Relaxed structures from a DFT study of an S vacancy near the interface of amorphous HfO2 on monolayer WS2

They can include metastable forms and reference structures, such as a clean host or a free molecule. Learned potentials proposed many of the starting structures, and made any amorphous part.

A reaction's end (H9Hf46O96S31W16, charge +1), relaxed in r2SCAN+rVV10:
198
Lattice="12.6808 0 0 0 10.9819 0 0 0 19.6542" pbc="T T T"
S 4.395 1.447 1.36
S 5.962 4.181 1.446
S 2.817 9.706 1.44
S 1.232 1.418 1.462
S 7.554 1.423 1.456
S 10.743 1.442 1.524
S 2.829 4.188 1.464
S 9.165 4.171 1.498
S 12.326 4.18 1.483
S 1.24 6.937 1.476
S 4.387 6.947 1.489
S 7.562 6.937 1.476
S 10.743 6.921 1.475
S 5.991 9.712 1.476
S 9.157 9.703 1.504
S 12.335 9.686 1.468
W 2.886 0.563 2.97
W 5.91 0.573 2.986
W 4.401 3.199 2.973
W 1.254 3.264 3.026
W 7.539 3.258 3.019
W 2.827 6.015 3.045
W 5.972 6.012 3.033
W 9.142 6.016 3.04
W 12.342 6.016 3.042
W 1.248 8.775 3.029
W 4.401 8.798 3.026
W 7.551 8.77 3.042
W 10.758 8.755 3.029
W 9.13 0.535 3.064
W 12.334 0.507 3.06
W 10.75 3.275 3.075
S 1.303 1.429 4.55
S 10.726 1.432 4.635
S 7.468 1.452 4.594
S 2.87 4.126 4.58
S 5.939 4.128 4.568
S 9.123 4.184 4.606
S 12.359 4.192 4.611
S 1.255 6.938 4.606
S 7.548 6.933 4.6
S 10.734 6.923 4.588
S 4.407 6.955 4.597
S 12.347 9.649 4.592
S 9.151 9.651 4.575
S 2.857 9.752 4.577
S 5.942 9.753 4.591
H 2.265 1.985 6.314
H 9.005 10.103 6.703
H 11.274 7.446 6.959
O 2.545 2.116 7.234
H 9.033 3.408 7.171
O 11.924 10.67 7.276
O 12.118 2.548 7.387
H 6.307 5.413 7.433
O 12.146 7.52 7.367
O 9.173 10.773 7.376
Hf 10.731 1.197 7.558
O 6.72 6.284 7.567
O 3.643 6.602 7.647
O 1.588 4.731 7.655
O 5.333 3.855 7.806
O 8.976 2.804 7.932
O 4.314 9.794 7.88
O 1.932 9.792 7.999
O 5.168 1.081 8.296
Hf 3.608 4.716 8.29
Hf 3.138 0.485 8.42
O 11.048 4.965 8.367
Hf 12.66 9.293 8.423
Hf 0.981 2.91 8.531
O 7.585 8.959 8.498
Hf 0.108 5.854 8.575
Hf 6.612 2.586 8.683
Hf 3.271 8.2 8.665
Hf 6.007 10.187 8.887
O 1.307 7.524 9.07
O 7.511 0.666 9.266
O 1.119 1.091 9.311
Hf 7.226 7.018 9.275
O 9.14 6.413 9.438
O 10.73 8.838 9.423
Hf 9.123 10.046 9.425
O 10.492 0.717 9.456
O 2.974 3.14 9.574
O 7.496 4.387 9.572
Hf 9.629 4.384 9.638
O 5.315 8.06 9.592
O 0.602 4.287 9.961
O 3.724 5.504 10.174
O 3.212 0.143 10.368
O 0.458 9.701 10.375
O 5.969 2.528 10.545
O 12.207 6.546 10.464
O 11.163 3.179 10.605
O 3.077 8.252 10.787
O 5.816 10.549 10.818
O 8.465 8.524 10.867
O 8.588 2.647 11.026
Hf 10.23 7.341 10.966
O 6.527 6.205 11.11
Hf 1.187 0.491 11.234
Hf 0.894 7.936 11.203
Hf 10.336 1.558 11.347
Hf 4.641 6.935 11.323
O 8.902 10.917 11.333
O 10.269 5.327 11.406
Hf 7.131 1.056 11.455
Hf 2.974 3.961 11.478
Hf 6.875 4.151 11.582
Hf 12.206 4.683 11.71
Hf 4.081 10.149 11.922
O 1.549 5.393 11.998
O 1.82 2.278 12.104
O 12.071 0.74 12.224
O 11.657 8.258 12.153
O 4.911 4.245 12.296
O 5.281 8.564 12.505
O 2.095 10.206 12.507
Hf 8.283 9.276 12.787
O 9.306 7.376 13.01
O 4.564 0.613 13.088
O 6.886 2.426 13.062
O 8.232 4.664 13.056
O 1.525 7.857 13.059
O 3.783 6.537 13.158
O 7.163 10.862 13.205
O 9.836 1.682 13.324
O 12.327 3.542 13.397
O 12.204 6.113 13.636
O 9.976 9.812 13.553
O 2.832 3.99 13.698
Hf 1.838 6.051 14.014
Hf 11.085 7.922 14.09
Hf 11.204 0.343 14.173
Hf 1.364 2.571 14.17
O 6.06 5.93 14.206
Hf 8.571 3.008 14.312
Hf 8.092 6.271 14.418
Hf 5.065 7.721 14.362
O 7.222 8.299 14.418
Hf 1.637 9.425 14.413
Hf 5.94 0.875 14.485
Hf 4.686 4.441 14.475
O 12.28 9.566 14.582
O 1.746 0.523 14.684
O 3.603 9.089 14.839
O 4.83 2.485 15.167
Hf 11.599 4.761 15.194
O 10.03 6.149 15.154
O 0.981 4.545 15.335
O 12.479 1.743 15.379
O 1.421 7.51 15.4
O 10.22 3.254 15.494
O 7.845 4.514 15.537
O 3.484 5.806 15.491
O 7.564 1.774 15.563
O 5.749 10.279 15.691
O 10.216 0.524 15.845
O 9.955 8.694 15.905
O 2.306 2.577 16.129
O 12.025 6.554 16.395
O 5.282 7.776 16.384
O 7.891 6.916 16.501
O 5.33 4.492 16.627
Hf 7.127 8.877 16.61
Hf 1.317 0.705 16.739
O 1.682 9.654 16.657
Hf 3.938 9.495 16.862
Hf 11.259 2.081 17.069
Hf 4.273 2.439 17.13
Hf 10.209 7.092 17.13
O 11.869 4.086 17.182
O 8.118 10.508 17.196
O 3.379 0.513 17.322
Hf 1.27 3.973 17.31
Hf 0.868 7.715 17.267
O 12.109 0.11 17.441
Hf 7.237 5.059 17.356
Hf 10.296 10.164 17.388
Hf 7.788 1.543 17.534
Hf 3.849 5.978 17.467
O 3.107 7.902 17.822
O 5.841 1.543 17.941
O 1.667 5.911 17.869
O 0.586 2.206 18.035
O 11.647 8.437 17.96
O 3.293 3.986 18.072
O 9.784 1.266 18.226
O 7.855 3.425 18.177
O 9.211 5.641 18.25
O 5.693 9.415 18.157
O 9 8.488 18.284
O 5.71 6.1 18.537
H 5.887 10.29 18.53
H 9.589 4.849 18.65
H 5.874 6.931 19
H 8.88 8.296 19.219

A reaction's end (H9Hf46O96S31W16, charge +1), relaxed in r2SCAN+rVV10:
198
Lattice="12.6808 0 0 0 10.9819 0 0 0 19.6542" pbc="T T T"
S 7.603 1.444 1.448
S 4.442 1.472 1.37
S 2.872 9.732 1.448
S 1.293 1.444 1.477
S 10.81 1.458 1.522
S 2.879 4.203 1.482
S 6.01 4.198 1.452
S 9.222 4.183 1.495
S 12.39 4.19 1.494
S 7.611 6.948 1.469
S 10.801 6.933 1.466
S 1.296 6.951 1.477
S 4.437 6.961 1.494
S 6.043 9.733 1.47
S 9.215 9.716 1.488
S 12.398 9.711 1.469
W 9.184 0.549 3.045
W 2.937 0.593 2.985
W 5.964 0.594 2.984
W 4.454 3.22 2.986
W 7.594 3.275 3.017
W 6.026 6.029 3.036
W 9.197 6.032 3.031
W 12.396 6.033 3.042
W 1.302 8.788 3.029
W 4.46 8.813 3.023
W 7.607 8.786 3.029
W 10.814 8.771 3.017
W 12.403 0.531 3.07
W 1.312 3.273 3.055
W 10.804 3.288 3.076
W 2.878 6.032 3.055
S 1.372 1.448 4.603
S 10.767 1.437 4.623
S 7.528 1.466 4.586
S 2.926 4.148 4.599
S 5.999 4.146 4.575
S 9.178 4.202 4.603
S 12.405 4.213 4.616
S 10.785 6.942 4.58
S 1.302 6.957 4.613
S 4.462 6.973 4.602
S 7.608 6.954 4.592
S 9.207 9.667 4.557
S 12.399 9.662 4.587
S 2.917 9.77 4.562
S 6.003 9.769 4.586
H 8.888 10.061 6.692
H 1.954 9.843 6.753
O 11.975 2.519 7.202
H 9.035 3.423 7.167
H 11.041 7.181 7.212
O 11.899 10.663 7.268
O 2.643 2.548 7.401
H 6.292 5.468 7.42
O 11.958 7.378 7.441
O 1.677 9.181 7.396
O 9.12 10.717 7.359
Hf 10.64 1.146 7.518
O 6.788 6.297 7.538
O 1.526 4.853 7.662
O 3.678 6.55 7.72
O 8.932 2.8 7.909
O 5.39 3.912 7.865
O 5.352 1.186 8.185
O 3.967 10.081 8.224
Hf 0.84 2.96 8.272
Hf 3.571 4.63 8.289
O 11.114 4.872 8.448
Hf 12.466 9.198 8.373
O 7.513 8.963 8.515
Hf 3.186 8.208 8.615
Hf 3.398 1.232 8.721
Hf 6.749 2.679 8.668
Hf 0.126 5.865 8.689
Hf 5.904 10.199 8.868
O 1.252 7.572 9.14
O 1.178 1.249 9.227
O 7.507 0.618 9.297
Hf 7.226 6.996 9.279
O 10.442 0.703 9.429
O 9.175 6.421 9.445
O 10.674 8.811 9.418
Hf 9.04 10.033 9.438
O 5.275 8.071 9.502
O 7.531 4.46 9.594
Hf 9.655 4.376 9.704
O 3.355 3.021 9.776
O 0.698 4.204 9.949
O 3.628 5.487 10.21
O 0.448 9.819 10.193
O 3.146 0.37 10.545
O 6.032 2.543 10.511
O 11.197 3.148 10.625
O 12.25 6.548 10.588
O 3.047 8.342 10.734
O 5.695 10.609 10.778
O 8.438 8.499 10.877
O 8.604 2.65 10.972
Hf 10.229 7.318 11.005
O 6.452 6.204 11.09
Hf 1.147 0.581 11.155
Hf 4.578 6.985 11.247
Hf 0.858 8.111 11.222
Hf 10.33 1.534 11.337
O 8.89 10.896 11.349
Hf 7.121 1.04 11.423
O 10.29 5.307 11.428
Hf 3.017 3.949 11.571
Hf 6.861 4.154 11.598
Hf 12.258 4.637 11.717
Hf 3.98 10.184 11.947
O 1.752 2.316 12.13
O 1.53 5.298 12.079
O 11.635 8.356 12.147
O 12.039 0.73 12.219
O 4.944 4.167 12.36
O 1.917 10.146 12.423
O 5.219 8.58 12.47
Hf 8.265 9.266 12.793
O 6.905 2.39 13.042
O 9.313 7.364 13.011
O 1.534 7.826 13.042
O 8.225 4.655 13.054
O 3.776 6.5 13.093
O 7.077 10.818 13.148
O 4.458 0.593 13.172
O 9.811 1.676 13.309
O 12.288 3.542 13.439
O 9.935 9.817 13.587
O 12.182 6.135 13.657
O 2.858 3.951 13.756
Hf 1.835 6.039 14.019
Hf 11.071 7.925 14.109
Hf 11.182 0.346 14.171
Hf 1.343 2.564 14.186
O 6.054 5.926 14.198
Hf 8.562 2.994 14.32
Hf 5.033 7.699 14.314
Hf 8.079 6.264 14.425
O 7.202 8.287 14.398
Hf 1.601 9.414 14.399
Hf 5.925 0.861 14.473
Hf 4.705 4.426 14.511
O 12.255 9.569 14.589
O 1.729 0.507 14.668
O 3.576 9.084 14.795
O 4.846 2.47 15.199
Hf 11.586 4.757 15.198
O 10.012 6.14 15.169
O 0.975 4.54 15.344
O 12.465 1.724 15.389
O 1.38 7.51 15.39
O 10.204 3.244 15.501
O 7.814 4.505 15.533
O 3.496 5.844 15.468
O 7.556 1.754 15.558
O 5.733 10.282 15.688
O 10.2 0.521 15.85
O 9.96 8.675 15.905
O 2.289 2.555 16.139
O 5.256 7.781 16.344
O 12.014 6.531 16.423
O 7.87 6.911 16.497
O 5.315 4.499 16.633
Hf 7.095 8.867 16.601
O 1.669 9.643 16.643
Hf 1.299 0.69 16.737
Hf 3.919 9.482 16.832
Hf 11.245 2.067 17.079
Hf 4.258 2.409 17.145
Hf 10.201 7.082 17.144
O 11.858 4.068 17.186
O 8.101 10.49 17.18
O 3.366 0.495 17.32
Hf 1.258 3.957 17.319
Hf 0.855 7.705 17.269
O 12.094 0.095 17.444
Hf 7.225 5.053 17.361
Hf 10.281 10.154 17.391
Hf 7.775 1.524 17.533
Hf 3.835 5.975 17.459
O 3.093 7.896 17.808
O 1.663 5.901 17.86
O 5.833 1.528 17.956
O 0.572 2.187 18.041
O 11.639 8.431 17.966
O 3.282 3.975 18.065
O 5.666 9.391 18.145
O 9.767 1.241 18.233
O 7.849 3.412 18.161
O 9.19 5.634 18.254
O 8.99 8.481 18.284
O 5.697 6.11 18.525
H 5.858 10.259 18.535
H 9.562 4.844 18.665
H 5.856 6.929 19.01
H 8.866 8.298 19.221

A reaction's end (H9Hf46O96S31W16, charge +1), relaxed in r2SCAN+rVV10:
198
Lattice="12.6808 0 0 0 10.9819 0 0 0 19.6542" pbc="T T T"
S 4.469 1.582 1.382
S 1.317 1.555 1.473
S 7.632 1.555 1.468
S 10.828 1.573 1.535
S 2.912 4.316 1.495
S 6.042 4.304 1.472
S 9.25 4.292 1.517
S 12.412 4.303 1.512
S 10.829 7.038 1.486
S 1.323 7.059 1.5
S 4.464 7.075 1.512
S 7.64 7.053 1.483
S 2.894 9.84 1.46
S 6.069 9.846 1.48
S 9.245 9.832 1.497
S 12.425 9.813 1.478
W 2.955 0.702 2.992
W 5.99 0.708 2.997
W 4.483 3.327 3.001
W 7.622 3.385 3.039
W 1.328 8.9 3.048
W 4.483 8.93 3.037
W 7.638 8.895 3.035
W 10.84 8.882 3.03
W 12.425 0.64 3.069
W 9.213 0.661 3.068
W 1.338 3.382 3.058
W 10.831 3.397 3.098
W 2.907 6.141 3.074
W 6.054 6.139 3.051
W 9.224 6.141 3.052
W 12.424 6.141 3.066
S 1.38 1.556 4.587
S 7.553 1.576 4.607
S 2.953 4.245 4.615
S 6.026 4.259 4.59
S 9.206 4.312 4.625
S 12.439 4.314 4.639
S 1.334 7.066 4.631
S 4.492 7.086 4.615
S 7.633 7.067 4.609
S 10.811 7.056 4.598
S 9.233 9.776 4.569
S 12.424 9.779 4.602
S 2.934 9.889 4.588
S 6.04 9.882 4.586
S 10.811 1.547 4.655
H 4.743 9.076 6.63
H 8.946 10.109 6.716
H 11.292 7.262 7.02
O 2.486 1.876 7.159
H 9.074 3.335 7.166
H 6.361 5.369 7.435
O 12.171 7.358 7.41
O 12.014 10.626 7.399
O 9.221 10.727 7.402
O 4.502 9.449 7.488
Hf 10.785 1.151 7.609
O 12.184 2.479 7.6
O 6.686 6.272 7.589
O 3.658 6.626 7.61
O 5.355 3.804 7.745
O 1.653 4.619 7.668
O 9.02 2.748 7.94
O 1.973 9.569 7.89
Hf 3.129 0.296 8.083
O 5.159 0.953 8.121
Hf 3.667 4.746 8.227
O 11.054 4.882 8.382
Hf 12.668 9.138 8.445
Hf 1.246 2.717 8.459
O 7.499 8.974 8.497
Hf 0.141 5.684 8.594
Hf 6.576 2.522 8.67
Hf 3.276 8.113 8.803
Hf 5.923 10.197 8.961
O 1.338 7.37 9.121
O 7.45 0.638 9.264
Hf 7.186 7.053 9.281
O 9.095 6.348 9.415
O 10.704 8.791 9.4
Hf 9.081 10.017 9.427
O 10.474 0.672 9.491
O 1.592 0.939 9.452
O 3.113 3.177 9.545
O 7.464 4.274 9.546
Hf 9.592 4.34 9.616
O 5.271 7.947 9.675
O 3.856 10.296 9.767
O 0.754 4.141 10.068
O 3.609 5.578 10.092
O 12.143 6.438 10.416
O 0.51 9.588 10.371
O 5.905 2.459 10.531
O 11.13 3.146 10.608
O 8.451 8.482 10.83
Hf 10.185 7.292 10.939
O 6.12 10.306 10.947
O 3.052 8.074 10.952
O 8.53 2.612 11.068
O 6.577 6.156 11.102
Hf 0.889 7.748 11.226
Hf 1.061 0.406 11.316
Hf 2.742 3.998 11.342
O 8.861 10.895 11.331
Hf 10.257 1.542 11.358
O 10.208 5.278 11.412
Hf 4.641 6.698 11.43
Hf 7.073 1.038 11.519
Hf 6.825 4.116 11.553
Hf 12.137 4.636 11.689
Hf 4.195 9.928 11.74
O 1.452 5.564 11.971
O 1.741 2.241 12.069
O 11.626 8.178 12.118
O 11.985 0.68 12.228
O 4.808 4.454 12.161
O 2.246 10.291 12.408
O 5.313 8.435 12.508
O 4.732 0.511 12.834
Hf 8.204 9.27 12.751
O 9.244 7.368 12.992
O 6.773 2.476 13.068
O 8.162 4.657 13.053
O 1.464 7.927 13.09
O 9.789 1.686 13.337
O 3.718 6.54 13.296
O 7.279 10.936 13.332
O 12.28 3.543 13.386
O 9.925 9.777 13.52
O 2.731 4.019 13.602
O 12.162 6.121 13.675
Hf 1.747 6.077 14.042
Hf 1.309 2.582 14.149
Hf 11.027 7.931 14.062
Hf 11.11 0.319 14.197
O 5.999 5.934 14.219
Hf 8.497 3.007 14.31
Hf 5.848 0.862 14.443
Hf 4.578 4.478 14.431
Hf 8.044 6.269 14.409
Hf 5.043 7.749 14.407
O 7.186 8.302 14.434
Hf 1.617 9.457 14.401
O 12.246 9.574 14.542
O 1.712 0.539 14.633
O 3.553 9.084 14.859
O 4.713 2.482 15.079
Hf 11.532 4.769 15.215
O 9.984 6.18 15.154
O 0.91 4.539 15.331
O 12.421 1.722 15.361
O 1.363 7.528 15.42
O 10.16 3.255 15.491
O 7.821 4.526 15.538
O 7.46 1.791 15.551
O 3.352 5.704 15.551
O 5.68 10.249 15.654
O 10.128 0.528 15.856
O 9.926 8.717 15.915
O 2.245 2.587 16.104
O 5.223 7.756 16.424
O 11.976 6.526 16.452
O 7.838 6.925 16.507
O 5.278 4.463 16.596
Hf 7.072 8.884 16.621
O 1.626 9.669 16.641
Hf 1.261 0.717 16.718
Hf 3.874 9.499 16.879
Hf 11.201 2.077 17.064
Hf 4.225 2.462 17.081
Hf 10.157 7.108 17.135
O 11.814 4.07 17.188
O 8.054 10.513 17.205
O 3.326 0.524 17.287
Hf 1.217 3.974 17.307
Hf 7.184 5.057 17.348
Hf 0.811 7.715 17.288
O 12.051 0.11 17.422
Hf 10.237 10.17 17.415
Hf 7.727 1.551 17.511
Hf 3.78 5.964 17.488
O 3.034 7.902 17.83
O 5.78 1.548 17.905
O 1.609 5.904 17.898
O 0.541 2.198 18.021
O 11.597 8.452 17.975
O 3.237 3.967 18.074
O 9.731 1.269 18.229
O 7.804 3.426 18.172
O 9.156 5.648 18.243
O 5.627 9.451 18.155
O 8.946 8.499 18.3
O 5.648 6.052 18.546
H 5.816 10.334 18.511
H 9.535 4.863 18.656
H 5.813 6.853 19.059
H 8.815 8.281 19.228

A reaction's end (H9Hf46O96S31W16, charge +1), relaxed in r2SCAN+rVV10:
198
Lattice="12.6808 0 0 0 10.9819 0 0 0 19.6542" pbc="T T T"
S 1.354 1.357 1.505
S 4.498 1.384 1.451
S 7.662 1.358 1.486
S 10.865 1.37 1.54
S 2.945 4.129 1.528
S 6.064 4.129 1.49
S 9.275 4.104 1.516
S 12.461 4.11 1.524
S 1.365 6.869 1.53
S 7.666 6.872 1.51
S 10.865 6.853 1.498
S 2.929 9.642 1.503
S 6.101 9.642 1.519
S 9.274 9.63 1.53
S 12.463 9.617 1.505
S 4.495 6.889 1.555
W 6.056 0.493 3.044
W 4.515 3.173 3.047
W 7.651 3.193 3.05
W 12.457 0.448 3.095
W 2.954 0.485 3.051
W 9.248 0.469 3.084
W 1.376 3.184 3.092
W 10.864 3.206 3.092
W 2.938 5.949 3.116
W 12.455 5.949 3.08
W 6.09 5.953 3.086
W 9.259 5.952 3.06
W 1.362 8.705 3.086
W 4.516 8.74 3.091
W 7.669 8.704 3.081
W 10.877 8.687 3.058
H 4.522 1.378 4.045
S 1.387 1.361 4.64
S 7.619 1.389 4.631
S 10.838 1.371 4.647
S 6.077 4.084 4.623
S 9.245 4.119 4.625
S 12.46 4.122 4.648
S 7.681 6.868 4.637
S 10.844 6.854 4.616
S 9.279 9.589 4.604
S 12.452 9.59 4.634
S 2.952 9.666 4.645
S 6.081 9.671 4.648
S 2.972 4.072 4.659
S 1.352 6.869 4.663
S 4.528 6.893 4.662
H 9.045 10.099 6.722
H 11.155 7.423 7.12
O 2.468 2.018 7.207
H 9.027 3.414 7.182
O 12.054 2.569 7.315
O 11.863 10.647 7.268
H 6.281 5.427 7.449
O 12.079 7.505 7.388
O 9.12 10.812 7.366
O 6.697 6.303 7.546
Hf 10.711 1.199 7.593
O 1.583 4.762 7.603
O 3.623 6.627 7.614
O 5.312 3.881 7.776
O 4.291 9.788 7.821
O 8.94 2.803 7.933
O 1.886 9.771 7.959
Hf 3.079 0.514 8.327
O 5.152 1.091 8.253
Hf 1.033 2.851 8.338
Hf 3.584 4.737 8.278
O 10.994 4.977 8.35
Hf 12.631 9.281 8.423
O 7.547 8.975 8.482
Hf 0.088 5.812 8.579
Hf 3.239 8.214 8.646
Hf 6.568 2.591 8.672
Hf 5.959 10.205 8.86
O 1.28 7.508 9.059
O 7.479 0.681 9.263
O 1.018 1.111 9.298
Hf 7.184 7.038 9.269
O 9.096 6.431 9.432
O 10.678 8.842 9.418
Hf 9.075 10.057 9.43
O 10.466 0.706 9.478
O 2.966 3.194 9.57
O 7.452 4.406 9.563
Hf 9.586 4.399 9.628
O 5.277 8.081 9.583
O 0.582 4.254 9.908
O 3.682 5.559 10.153
O 3.145 0.176 10.327
O 0.426 9.696 10.369
O 5.921 2.545 10.531
O 12.167 6.541 10.453
O 11.105 3.188 10.589
O 3.039 8.283 10.779
O 5.769 10.572 10.791
O 8.418 8.538 10.862
O 8.537 2.66 11.027
Hf 10.191 7.349 10.957
O 6.486 6.228 11.104
Hf 1.143 0.523 11.2
Hf 0.865 7.925 11.19
Hf 4.6 6.962 11.321
O 8.854 10.931 11.335
Hf 7.079 1.071 11.444
Hf 10.29 1.574 11.351
Hf 2.915 3.994 11.439
O 10.235 5.335 11.396
Hf 6.826 4.169 11.567
Hf 12.18 4.671 11.647
Hf 4.016 10.184 11.869
O 1.5 5.443 11.966
O 1.77 2.308 12.093
O 11.62 8.263 12.143
O 12.026 0.761 12.227
O 4.86 4.279 12.278
O 5.226 8.601 12.497
O 2.054 10.247 12.503
Hf 8.245 9.3 12.778
O 9.264 7.397 13.005
O 4.521 0.633 13.061
O 6.835 2.447 13.054
O 8.177 4.689 13.05
O 1.494 7.89 13.05
O 3.746 6.562 13.167
O 7.119 10.883 13.199
O 9.79 1.701 13.328
O 12.29 3.58 13.38
O 9.94 9.834 13.546
O 2.772 4.029 13.683
O 12.18 6.153 13.657
Hf 1.78 6.077 14.001
Hf 11.049 7.943 14.076
Hf 11.166 0.364 14.167
Hf 1.319 2.6 14.152
O 6.012 5.965 14.215
Hf 8.523 3.031 14.299
Hf 4.629 4.478 14.45
Hf 8.046 6.295 14.41
Hf 5.024 7.764 14.351
O 7.181 8.329 14.415
Hf 1.599 9.458 14.397
Hf 5.882 0.901 14.461
O 12.241 9.587 14.583
O 1.707 0.552 14.686
O 3.556 9.114 14.853
O 9.986 6.179 15.15
O 4.783 2.521 15.15
Hf 11.556 4.787 15.181
O 0.932 4.568 15.333
O 12.436 1.771 15.374
O 1.382 7.538 15.395
O 10.174 3.281 15.485
O 7.807 4.54 15.536
O 3.424 5.816 15.496
O 7.512 1.802 15.551
O 5.706 10.31 15.688
O 10.171 0.552 15.844
O 9.902 8.727 15.908
O 2.266 2.607 16.126
O 11.979 6.577 16.401
O 5.241 7.806 16.386
O 7.845 6.944 16.5
O 5.285 4.515 16.631
Hf 7.083 8.911 16.599
Hf 1.277 0.734 16.735
O 1.641 9.682 16.663
Hf 3.892 9.522 16.863
Hf 11.214 2.108 17.06
Hf 4.232 2.477 17.114
Hf 10.161 7.119 17.121
O 11.822 4.11 17.179
O 8.071 10.539 17.211
O 3.339 0.545 17.325
Hf 1.224 4 17.302
Hf 7.189 5.087 17.347
Hf 0.822 7.741 17.255
O 12.064 0.14 17.444
Hf 10.253 10.19 17.382
Hf 7.745 1.577 17.515
Hf 3.802 6.001 17.459
O 3.068 7.927 17.834
O 5.799 1.58 17.947
O 1.62 5.938 17.872
O 0.547 2.234 18.04
O 11.599 8.467 17.962
O 3.247 4.011 18.082
O 9.737 1.308 18.23
O 7.805 3.457 18.187
O 5.649 9.456 18.166
O 9.169 5.673 18.261
O 8.951 8.512 18.289
O 5.667 6.133 18.55
H 5.846 10.347 18.498
H 9.55 4.859 18.613
H 5.826 7.007 18.93
H 8.834 8.295 19.218

A reaction's end (H9Hf46O96S31W16, charge +1), relaxed in r2SCAN+rVV10:
198
Lattice="12.6808 0 0 0 10.9819 0 0 0 19.6542" pbc="T T T"
S 4.486 1.345 1.409
S 1.345 1.32 1.5
S 7.65 1.322 1.475
S 10.856 1.337 1.543
S 2.933 4.082 1.515
S 6.053 4.084 1.476
S 9.272 4.072 1.507
S 12.447 4.077 1.516
S 1.352 6.834 1.518
S 4.481 6.849 1.538
S 7.657 6.837 1.497
S 10.856 6.821 1.494
S 2.92 9.609 1.49
S 6.087 9.607 1.51
S 9.265 9.595 1.528
S 12.452 9.585 1.503
W 2.978 0.465 3.026
W 6.013 0.474 3.017
W 4.505 3.098 3.019
W 7.645 3.16 3.034
W 9.235 0.435 3.077
W 12.449 0.413 3.091
W 1.362 3.151 3.078
W 10.855 3.175 3.09
W 2.929 5.909 3.095
W 6.077 5.912 3.065
W 9.247 5.917 3.052
W 12.448 5.915 3.072
W 1.353 8.671 3.073
W 4.503 8.699 3.073
W 7.654 8.668 3.067
W 10.868 8.654 3.053
S 1.404 1.327 4.62
S 7.578 1.357 4.612
S 2.975 4.016 4.635
S 6.056 4.027 4.598
S 9.23 4.086 4.617
S 12.454 4.09 4.639
S 4.517 6.85 4.639
S 7.661 6.831 4.622
S 10.834 6.819 4.607
S 2.957 9.647 4.624
S 9.258 9.552 4.592
S 12.449 9.555 4.626
S 6.054 9.655 4.627
S 10.826 1.336 4.653
S 1.352 6.833 4.65
H 9.018 10.138 6.616
H 11.254 7.452 6.955
H 9.059 3.384 7.142
O 2.48 2.038 7.233
O 11.928 10.646 7.303
O 9.191 10.768 7.331
O 12.072 2.593 7.354
H 6.239 5.46 7.366
O 12.117 7.512 7.384
O 6.671 6.312 7.543
Hf 10.782 1.189 7.565
O 1.556 4.768 7.613
O 3.61 6.643 7.585
O 5.257 3.909 7.752
O 4.273 9.753 7.759
O 8.97 2.815 7.928
H 8.045 0.605 8.002
O 1.887 9.739 7.969
Hf 3.068 0.493 8.286
O 5.101 1.078 8.284
Hf 3.538 4.777 8.258
O 10.964 4.98 8.316
Hf 1.054 2.848 8.366
O 7.573 8.963 8.465
Hf 12.659 9.26 8.451
Hf 0.054 5.806 8.557
Hf 3.226 8.204 8.643
Hf 6.456 2.658 8.669
O 7.502 0.691 8.836
Hf 5.928 10.141 8.773
O 1.279 7.473 9.078
O 1.032 1.097 9.313
Hf 7.182 7.022 9.255
O 9.089 6.423 9.43
O 10.708 8.807 9.445
Hf 9.12 9.963 9.443
O 10.418 0.667 9.453
O 2.953 3.243 9.585
O 7.42 4.408 9.554
Hf 9.567 4.392 9.573
O 5.285 8.109 9.556
O 0.544 4.237 9.914
O 3.667 5.612 10.134
O 3.183 0.171 10.283
O 12.132 6.511 10.436
O 0.476 9.667 10.409
O 5.888 2.534 10.54
O 11.032 3.166 10.562
O 5.894 10.587 10.69
O 3.059 8.305 10.778
O 8.441 8.519 10.867
O 8.434 2.611 11.045
Hf 10.185 7.308 10.991
O 6.489 6.248 11.093
Hf 1.16 0.519 11.214
Hf 0.863 7.859 11.195
O 8.701 10.952 11.249
Hf 10.217 1.551 11.316
Hf 4.599 6.983 11.324
Hf 2.903 4.042 11.437
O 10.209 5.302 11.393
Hf 6.962 1.116 11.624
Hf 6.823 4.2 11.575
Hf 12.153 4.65 11.627
Hf 4.087 10.222 11.805
O 1.48 5.507 11.943
O 1.784 2.328 12.093
O 11.629 8.237 12.129
O 12.01 0.778 12.169
O 4.85 4.331 12.251
O 5.27 8.64 12.476
O 2.191 10.341 12.534
O 4.847 0.714 12.847
Hf 8.239 9.319 12.781
O 8.187 4.72 13.04
O 9.27 7.417 13.014
O 1.507 7.955 13.041
O 6.802 2.547 13.131
O 3.743 6.619 13.154
O 9.777 1.725 13.298
O 7.254 10.953 13.347
O 12.298 3.604 13.371
O 9.964 9.863 13.464
O 2.771 4.08 13.668
O 12.195 6.186 13.663
Hf 1.778 6.122 14
Hf 11.173 0.401 14.136
Hf 11.065 7.973 14.078
Hf 1.328 2.639 14.155
O 6.012 5.988 14.194
Hf 8.539 3.072 14.308
Hf 5.034 7.799 14.348
Hf 8.048 6.323 14.414
O 7.181 8.351 14.414
Hf 1.626 9.506 14.393
Hf 5.913 0.939 14.549
Hf 4.634 4.499 14.453
O 12.258 9.633 14.54
O 1.735 0.6 14.682
O 3.575 9.155 14.85
O 4.728 2.512 15.133
O 9.991 6.197 15.144
Hf 11.565 4.822 15.181
O 12.441 1.797 15.35
O 0.941 4.606 15.329
O 1.388 7.58 15.386
O 10.19 3.304 15.47
O 7.812 4.57 15.529
O 3.434 5.849 15.48
O 7.518 1.847 15.574
O 5.688 10.326 15.701
O 10.177 0.573 15.806
O 9.919 8.748 15.867
O 2.257 2.647 16.128
O 11.984 6.617 16.387
O 5.239 7.823 16.376
O 7.85 6.963 16.49
O 5.289 4.519 16.595
Hf 7.084 8.919 16.625
O 1.644 9.717 16.646
Hf 1.279 0.769 16.732
Hf 3.894 9.554 16.872
Hf 11.22 2.134 17.046
Hf 4.218 2.514 17.122
Hf 10.163 7.15 17.113
O 11.821 4.144 17.167
O 8.07 10.571 17.158
O 3.334 0.577 17.322
Hf 1.22 4.037 17.307
Hf 0.822 7.781 17.25
O 12.067 0.164 17.409
Hf 7.199 5.104 17.35
Hf 10.253 10.223 17.353
Hf 7.745 1.596 17.547
Hf 3.802 6.04 17.451
O 1.618 5.978 17.848
O 3.063 7.958 17.819
O 5.791 1.608 17.916
O 11.586 8.503 17.94
O 0.534 2.263 18.021
O 3.245 4.058 18.067
O 9.749 1.311 18.201
O 7.825 3.477 18.175
O 9.168 5.697 18.237
O 8.926 8.55 18.244
O 5.652 9.46 18.165
O 5.668 6.119 18.518
H 5.844 10.322 18.564
H 9.548 4.921 18.666
H 5.83 6.903 19.057
H 8.817 8.404 19.189
